Relaxed crystal structures

NaBa4Bi3O12 (Im-3m), relaxed in r2SCAN:
{"group": "Im-3m", "cell": {"a": 8.561}, "sites": [["Na", "2a", 0, 0, 0], ["Ba", "8c", 0.25, 0.25, 0.25], ["Bi", "6b", 0, 0.5, 0.5], ["O", "12d", 0.25, 0, 0.5], ["O", "12e", 0.2663, 0, 0]]}

Na3BiO4 (P2/c), relaxed in PBE:
{"group": "P2/c", "cell": {"a": 5.953, "b": 6.789, "c": 5.752, "beta": 109.99}, "sites": [["Bi", "2e", 0, 0.1361, 0.25], ["Na", "2e", 0, 0.618, 0.25], ["Na", "2f", 0.5, 0.8706, 0.25], ["Na", "2f", 0.5, 0.394, 0.25], ["O", "4g", 0.2078, 0.1012, 0.0002], ["O", "4g", 0.2358, 0.3449, 0.4661]]}

NaLa2BiO6 (P21/c), relaxed in r2SCAN:
{"group": "P2_1/n", "cell": {"a": 5.773, "b": 6.088, "c": 8.355, "beta": 91.19}, "sites": [["Bi", "2c", 0, 0.5, 0], ["Na", "2b", 0.5, 0, 0], ["La", "4e", 0.9794, 0.0607, 0.2534], ["O", "4e", 0.1274, 0.4405, 0.2341], ["O", "4e", 0.7049, 0.3196, 0.0564], ["O", "4e", 0.1745, 0.2137, 0.9251]]}

Na2LiBiO4 (P2/c), relaxed in r2SCAN:
{"group": "P2/c", "cell": {"a": 5.752, "b": 6.377, "c": 5.517, "beta": 108.9}, "sites": [["Bi", "2e", 0, 0.1446, 0.25], ["Li", "2e", 0, 0.6059, 0.25], ["Na", "2f", 0.5, 0.8605, 0.25], ["Na", "2f", 0.5, 0.3956, 0.25], ["O", "4g", 0.2121, 0.1073, -0.0067], ["O", "4g", 0.2221, 0.367, 0.4756]]}

K2NaBiO4 (P2/c), relaxed in r2SCAN:
{"group": "P2/c", "cell": {"a": 6.513, "b": 6.876, "c": 5.826, "beta": 108.47}, "sites": [["Bi", "2e", 0, 0.132, 0.25], ["Na", "2e", 0, 0.6163, 0.25], ["K", "2f", 0.5, 0.8801, 0.25], ["K", "2f", 0.5, 0.3979, 0.25], ["O", "4g", 0.1808, 0.1033, -0.0097], ["O", "4g", 0.2062, 0.3382, 0.4556]]}

Na3CaBiO5 (P-1), relaxed in r2SCAN:
{"group": "P-1", "cell": {"a": 5.831, "b": 8.804, "c": 5.806, "alpha": 109.16, "beta": 100.79, "gamma": 102.1}, "sites": [["Bi", "2i", 0.0005, 0.2012, 0.1018], ["Ca", "2i", 0.0006, 0.3971, 0.6992], ["Na", "2i", 0.5005, 0.0984, 0.3107], ["Na", "2i", 0.5074, 0.7066, 0.1035], ["Na", "1b", 0, 0, 0.5], ["Na", "1h", 0.5, 0.5, 0.5], ["O", "2i", 0.7887, 0.9574, 0.0824], ["O", "2i", 0.7799, 0.3351, 0.2842], ["O", "2i", 0.2234, 0.4247, 0.0961], ["O", "2i", 0.2231, 0.249, 0.4618], ["O", "2i", 0.7766, 0.1606, 0.7454]]}

Na3SrBiO5 (P-1), relaxed in r2SCAN:
{"group": "P-1", "cell": {"a": 5.886, "b": 9.09, "c": 6.01, "alpha": 109.48, "beta": 100.96, "gamma": 102.25}, "sites": [["Bi", "2i", 0.0021, 0.1959, 0.1019], ["Sr", "2i", 0.004, 0.3962, 0.7018], ["Na", "2i", 0.4946, 0.0966, 0.3026], ["Na", "2i", 0.5136, 0.7255, 0.0968], ["Na", "1b", 0, 0, 0.5], ["Na", "1h", 0.5, 0.5, 0.5], ["O", "2i", 0.7934, 0.9591, 0.0847], ["O", "2i", 0.7761, 0.3215, 0.2714], ["O", "2i", 0.2312, 0.4121, 0.1033], ["O", "2i", 0.2273, 0.2425, 0.4507], ["O", "2i", 0.7763, 0.1543, 0.7554]]}

Na3SrBiO5 (P-1), relaxed in r2SCAN:
{"group": "P-1", "cell": {"a": 6.032, "b": 6.776, "c": 7.687, "alpha": 102.39, "beta": 82.05, "gamma": 72.53}, "sites": [["Bi", "2i", 0.8988, 0.1962, 0.1964], ["Sr", "2i", 0.6981, 0.6105, 0.6004], ["Na", "2i", 0.2824, 0.8983, 0.3992], ["Na", "2i", 0.1119, 0.3039, 0.8192], ["Na", "1e", 0.5, 0.5, 0], ["Na", "1d", 0.5, 0, 0], ["O", "2i", 0.8302, 0.1306, 0.9184], ["O", "2i", 0.6284, 0.5091, 0.2756], ["O", "2i", 0.9858, 0.2353, 0.4567], ["O", "2i", 0.1549, 0.3289, 0.1172], ["O", "2i", 0.6488, 0.0606, 0.2871]]}

Na3BiCdO5 (P-1), relaxed in r2SCAN:
{"group": "P-1", "cell": {"a": 5.795, "b": 8.745, "c": 5.752, "alpha": 109.06, "beta": 100.93, "gamma": 102.04}, "sites": [["Bi", "2i", 0.0013, 0.2021, 0.1009], ["Cd", "2i", 0.0011, 0.3976, 0.6981], ["Na", "2i", 0.5071, 0.0995, 0.314], ["Na", "2i", 0.5027, 0.6986, 0.1089], ["Na", "1b", 0, 0, 0.5], ["Na", "1h", 0.5, 0.5, 0.5], ["O", "2i", 0.7868, 0.9575, 0.0815], ["O", "2i", 0.7784, 0.3358, 0.2843], ["O", "2i", 0.2256, 0.426, 0.0941], ["O", "2i", 0.2253, 0.2493, 0.4633], ["O", "2i", 0.7753, 0.1605, 0.7417]]}

Na3BiCdO5 (P-1), relaxed in r2SCAN:
{"group": "P-1", "cell": {"a": 5.761, "b": 6.639, "c": 7.441, "alpha": 103.38, "beta": 81.93, "gamma": 73.68}, "sites": [["Bi", "2i", 0.8982, 0.2026, 0.2032], ["Cd", "2i", 0.6996, 0.6034, 0.6029], ["Na", "2i", 0.3094, 0.8952, 0.3925], ["Na", "2i", 0.1058, 0.2984, 0.7968], ["Na", "1e", 0.5, 0.5, 0], ["Na", "1d", 0.5, 0, 0], ["O", "2i", 0.8303, 0.1301, 0.9148], ["O", "2i", 0.62, 0.5171, 0.2903], ["O", "2i", 0.9931, 0.2479, 0.4714], ["O", "2i", 0.1668, 0.3359, 0.1169], ["O", "2i", 0.6282, 0.0718, 0.2954]]}

Na3BiCdO5 (P-1), relaxed in r2SCAN:
{"group": "P-1", "cell": {"a": 5.718, "b": 8.737, "c": 5.731, "alpha": 108.19, "beta": 101.89, "gamma": 101.88}, "sites": [["Bi", "2i", 0.0073, 0.2058, 0.1061], ["Na", "2i", -0.0031, 0.3997, 0.6928], ["Na", "2i", 0.5143, 0.0998, 0.3125], ["Cd", "2i", 0.497, 0.6978, 0.1145], ["Na", "1b", 0, 0, 0.5], ["Na", "1h", 0.5, 0.5, 0.5], ["O", "2i", 0.789, 0.9548, 0.0845], ["O", "2i", 0.7725, 0.3299, 0.267], ["O", "2i", 0.251, 0.4196, 0.0834], ["O", "2i", 0.2393, 0.2464, 0.4688], ["O", "2i", 0.7608, 0.1609, 0.7438]]}
